Relaxed structures: Mo0.75W0.25Te2 on HfS2

In the stack, the two sheets are strained by up to about 3% to share a cell.

The stack (Hf27Mo21S54Te56W7), relaxed in r2SCAN+rVV10:
165
Lattice="18.8015 0 0 -9.4007 16.2826 0 0 0 24.0745" pbc="T T F"
S 2.089 -0.001 6.995
S 8.356 -0.001 6.995
S 14.623 0 6.995
S -1.044 1.809 6.995
S 5.223 1.808 6.996
S 11.488 1.81 6.995
S 2.09 3.618 6.995
S 8.356 3.619 6.996
S 14.623 3.62 6.996
S -1.044 5.428 6.996
S 5.224 5.428 6.995
S 11.489 5.428 6.996
S -4.177 7.237 6.995
S 2.09 7.238 6.995
S 8.357 7.236 6.996
S -1.043 9.047 6.996
S 5.223 9.046 6.995
S 11.49 9.045 6.996
S -4.177 10.854 6.995
S 2.089 10.856 6.996
S 8.355 10.855 6.996
S -7.312 12.664 6.995
S -1.044 12.663 6.996
S 5.222 12.664 6.996
S -4.178 14.473 6.996
S 2.088 14.473 6.995
S 8.356 14.473 6.995
Hf 0 0.001 8.437
Hf 6.267 0 8.438
Hf 12.535 0 8.437
Hf 3.133 1.809 8.437
Hf 9.401 1.809 8.437
Hf 15.669 1.809 8.437
Hf 0 3.618 8.437
Hf 6.267 3.618 8.437
Hf 12.535 3.618 8.437
Hf -3.133 5.427 8.437
Hf 3.133 5.427 8.436
Hf 9.401 5.427 8.437
Hf 0 7.236 8.437
Hf 6.267 7.236 8.437
Hf 12.535 7.237 8.437
Hf -3.133 9.046 8.437
Hf 3.133 9.045 8.437
Hf 9.401 9.046 8.437
Hf -6.267 10.856 8.437
Hf 0 10.855 8.438
Hf 6.267 10.855 8.437
Hf -3.134 12.664 8.438
Hf 3.134 12.665 8.438
Hf 9.401 12.666 8.437
Hf -6.268 14.474 8.437
Hf 0 14.473 8.438
Hf 6.268 14.474 8.437
S 10.444 0.001 9.882
S 16.711 0.001 9.874
S 1.045 1.807 9.873
S 7.312 1.808 9.882
S 13.577 1.812 9.877
S -2.087 3.62 9.873
S 4.18 3.616 9.878
S 10.445 3.62 9.883
S 1.049 5.427 9.876
S 7.313 5.427 9.883
S 13.58 5.431 9.879
S -2.086 7.238 9.879
S 4.18 7.236 9.88
S 10.445 7.237 9.884
S -5.222 9.046 9.882
S 1.047 9.047 9.883
S 7.311 9.045 9.883
S -2.087 10.855 9.885
S 4.177 10.856 9.883
S 10.445 10.854 9.881
S -5.224 12.661 9.882
S 1.044 12.665 9.885
S 7.309 12.665 9.879
S -2.089 14.472 9.884
S 4.175 14.476 9.88
S 10.443 14.472 9.877
S -5.224 16.279 9.878
Te 4.341 0.949 13.486
Te 13.739 0.942 13.487
Te 0.981 2.11 13.49
Te 10.383 2.106 13.483
Te 7.024 3.273 13.483
Te 16.424 3.271 13.491
Te 3.667 4.437 13.487
Te 13.067 4.432 13.483
Te 0.306 5.599 13.488
Te 9.711 5.598 13.482
Te -3.05 6.759 13.485
Te 6.353 6.762 13.48
Te 2.994 7.926 13.483
Te 12.395 7.923 13.482
Te -0.364 9.087 13.48
Te 9.041 9.086 13.482
Te 5.681 10.249 13.482
Te -3.719 10.252 13.481
Te 2.324 11.411 13.481
Te 11.727 11.414 13.481
Te -1.034 12.576 13.48
Te 8.371 12.576 13.486
Te -4.388 13.74 13.483
Te 5.012 13.736 13.483
Te -7.746 14.903 13.488
Te 1.654 14.901 13.482
Te -1.703 16.066 13.479
Te 7.699 16.063 13.491
Mo 0.312 0.174 15.279
Mo 9.708 0.169 15.277
Mo 6.357 1.331 15.277
W 15.753 1.331 15.279
Mo 2.993 2.497 15.279
Mo 12.398 2.498 15.278
Mo -0.36 3.657 15.279
W 9.039 3.659 15.277
Mo 5.683 4.826 15.277
Mo 15.078 4.821 15.278
W 2.323 5.985 15.278
Mo 11.727 5.982 15.277
Mo 8.364 7.148 15.276
Mo -1.034 7.152 15.278
W -4.392 8.311 15.277
Mo 5.012 8.308 15.277
Mo 1.648 9.473 15.277
Mo 11.055 9.478 15.277
Mo -1.703 10.635 15.277
W 7.696 10.636 15.277
Mo -5.065 11.801 15.277
Mo 4.34 11.802 15.277
W 0.981 12.962 15.277
Mo 10.386 12.961 15.278
Mo -2.374 14.131 15.277
Mo 7.022 14.125 15.278
W -5.733 15.29 15.278
Mo 3.67 15.285 15.278
Te 4.339 0.946 17.07
Te 13.738 0.945 17.07
Te 0.982 2.108 17.072
Te 10.383 2.107 17.069
Te 7.024 3.271 17.07
Te 16.426 3.272 17.07
Te 3.668 4.434 17.07
Te 13.068 4.434 17.072
Te 0.309 5.597 17.07
Te 9.711 5.598 17.069
Te -3.047 6.76 17.07
Te 6.353 6.761 17.072
Te 2.996 7.925 17.069
Te 12.395 7.923 17.07
Te -0.362 9.087 17.072
Te 9.04 9.086 17.069
Te 5.681 10.249 17.07
Te -3.719 10.251 17.069
Te 2.325 11.412 17.069
Te 11.725 11.413 17.072
Te -1.034 12.575 17.069
Te 8.368 12.577 17.07
Te -4.39 13.738 17.069
Te 5.01 13.739 17.072
Te -7.749 14.902 17.07
Te 1.653 14.903 17.069
Te -1.704 16.065 17.072
Te 7.697 16.064 17.07
